Relaxed surfaces of TiSiO4 (I41/amd)

Miller indices refer to the conventional cell with roughly a = 6.3 Å, c = 5.8 Å. A slab's termination, or an adsorbate's site, needn't be the most stable one. Unless it was free, the lattice is the bulk crystal's, which may come from another functional.

A (100) slab with H2O added as an adsorbate (2 H, 25 O, 6 Si and 6 Ti atoms), relaxed in r2SCAN+U with the first 12 atoms held:
39
Lattice="5.9087 0 0 0 6.2778 0 0 0 23.3811" pbc="T T F"
O 0.551 1.574 6.172
O 5.345 4.705 6.171
O 4.051 0.398 7.17
Si 5.196 1.57 7.185
O 4.043 2.732 7.167
O 1.855 3.547 7.162
Si 0.701 4.709 7.183
O 1.848 5.88 7.166
Ti 2.102 1.571 7.357
Ti 3.792 4.708 7.355
O 0.284 1.574 8.512
O 5.616 4.706 8.512
O 3.332 4.71 9.243
O 2.567 1.569 9.253
Ti 0.705 1.573 10.447
O 4.757 2.771 10.445
O 1.134 3.51 10.429
Si 2.22 4.709 10.429
Ti 5.204 4.707 10.438
O 1.137 5.912 10.438
O 4.755 0.365 10.452
Si 3.668 1.569 10.453
O 2.564 1.58 11.647
O 3.308 4.697 11.633
O 0.306 1.585 12.376
O 5.611 4.697 12.37
Ti 3.759 4.72 13.501
O 4.036 0.385 13.578
Ti 2.117 1.565 13.573
Si 5.158 1.568 13.64
O 4.023 2.744 13.647
Si 0.666 4.709 13.713
O 1.813 5.883 13.739
O 1.818 3.544 13.779
O 5.298 4.713 14.718
O 0.399 1.563 14.756
O 2.648 1.54 15.702
H 1.714 1.674 15.964
H 3.158 2.315 15.96

A (100) slab with NH3 added as an adsorbate (3 H, 1 N, 24 O, 6 Si and 6 Ti atoms), relaxed in r2SCAN+U with the first 12 atoms held:
40
Lattice="5.9087 0 0 0 6.2778 0 0 0 23.3811" pbc="T T F"
O 0.551 1.574 6.172
O 5.345 4.705 6.171
O 4.051 0.398 7.17
Si 5.196 1.57 7.185
O 4.043 2.732 7.167
O 1.855 3.547 7.162
Si 0.701 4.709 7.183
O 1.848 5.88 7.166
Ti 2.102 1.571 7.357
Ti 3.792 4.708 7.355
O 0.284 1.574 8.512
O 5.616 4.706 8.512
O 3.32 4.71 9.236
O 2.566 1.566 9.269
O 4.765 0.348 10.397
Ti 0.736 1.57 10.422
O 4.755 2.798 10.403
Si 2.236 4.707 10.439
Ti 5.224 4.705 10.446
Si 3.697 1.568 10.465
O 1.139 3.519 10.484
O 1.132 5.888 10.483
O 3.364 4.72 11.617
O 2.659 1.56 11.693
O 0.202 1.571 12.235
O 5.523 4.705 12.602
Ti 1.553 1.567 13.336
O 1.882 3.513 13.515
Ti 3.704 4.719 13.494
O 1.861 5.91 13.556
Si 0.799 4.7 13.728
O 4.191 0.171 14.165
O 4.172 2.983 14.186
O 0.454 1.607 14.838
Si 4.731 1.577 14.863
O 0.192 4.701 15.239
H 0.113 3.836 15.658
N 4.257 1.692 16.507
H 3.323 2.013 16.715
H 4.485 0.909 17.103

A (100) slab with NH3 added as an adsorbate (3 H, 1 N, 24 O, 6 Si and 6 Ti atoms), relaxed in r2SCAN+U with the first 12 atoms held:
40
Lattice="5.9087 0 0 0 6.2778 0 0 0 23.3811" pbc="T T F"
O 0.551 1.574 6.172
O 5.345 4.705 6.171
O 4.051 0.398 7.17
Si 5.196 1.57 7.185
O 4.043 2.732 7.167
O 1.855 3.547 7.162
Si 0.701 4.709 7.183
O 1.848 5.88 7.166
Ti 2.102 1.571 7.357
Ti 3.792 4.708 7.355
O 0.284 1.574 8.512
O 5.616 4.706 8.512
O 2.565 1.571 9.245
O 3.331 4.708 9.252
O 4.765 0.371 10.431
Ti 0.693 1.571 10.438
Si 3.679 1.57 10.427
O 4.765 2.769 10.43
O 1.146 3.504 10.449
Ti 5.188 4.708 10.443
O 1.146 5.915 10.45
Si 2.233 4.709 10.458
O 2.599 1.572 11.638
O 3.337 4.708 11.65
O 0.287 1.572 12.379
O 5.596 4.707 12.361
Ti 2.146 1.57 13.497
O 1.87 3.524 13.608
Si 0.747 4.708 13.615
Ti 3.809 4.71 13.597
O 1.869 5.895 13.598
Si 5.243 1.57 13.728
O 4.089 0.404 13.784
O 4.089 2.737 13.794
O 0.607 1.567 14.738
O 5.522 4.711 14.748
N 3.21 4.725 15.739
H 2.231 4.83 15.977
H 3.57 3.86 16.123
H 3.755 5.48 16.139

A (100) slab (24 O, 6 Si and 6 Ti atoms), relaxed in r2SCAN+U with the first 12 atoms held:
36
Lattice="5.9087 0 0 0 6.2778 0 0 0 23.3811" pbc="T T F"
O 0.551 1.574 6.172
O 5.345 4.705 6.171
O 4.051 0.398 7.17
Si 5.196 1.57 7.185
O 4.043 2.732 7.167
O 1.855 3.547 7.162
Si 0.701 4.709 7.183
O 1.848 5.88 7.166
Ti 2.102 1.571 7.357
Ti 3.792 4.708 7.355
O 0.284 1.574 8.512
O 5.616 4.706 8.512
O 2.566 1.571 9.248
O 3.33 4.708 9.246
O 4.757 0.368 10.441
Ti 0.697 1.571 10.444
Si 3.671 1.57 10.442
O 4.757 2.773 10.443
O 1.141 3.508 10.443
Si 2.228 4.709 10.441
Ti 5.203 4.709 10.441
O 1.14 5.91 10.442
O 2.567 1.569 11.638
O 3.331 4.71 11.637
O 0.282 1.571 12.372
O 5.615 4.709 12.37
Ti 2.107 1.57 13.528
Ti 3.794 4.709 13.526
O 4.048 0.402 13.719
Si 5.198 1.57 13.701
O 4.046 2.735 13.719
O 1.853 3.544 13.716
Si 0.703 4.709 13.698
O 1.851 5.877 13.716
O 0.554 1.572 14.713
O 5.347 4.707 14.711
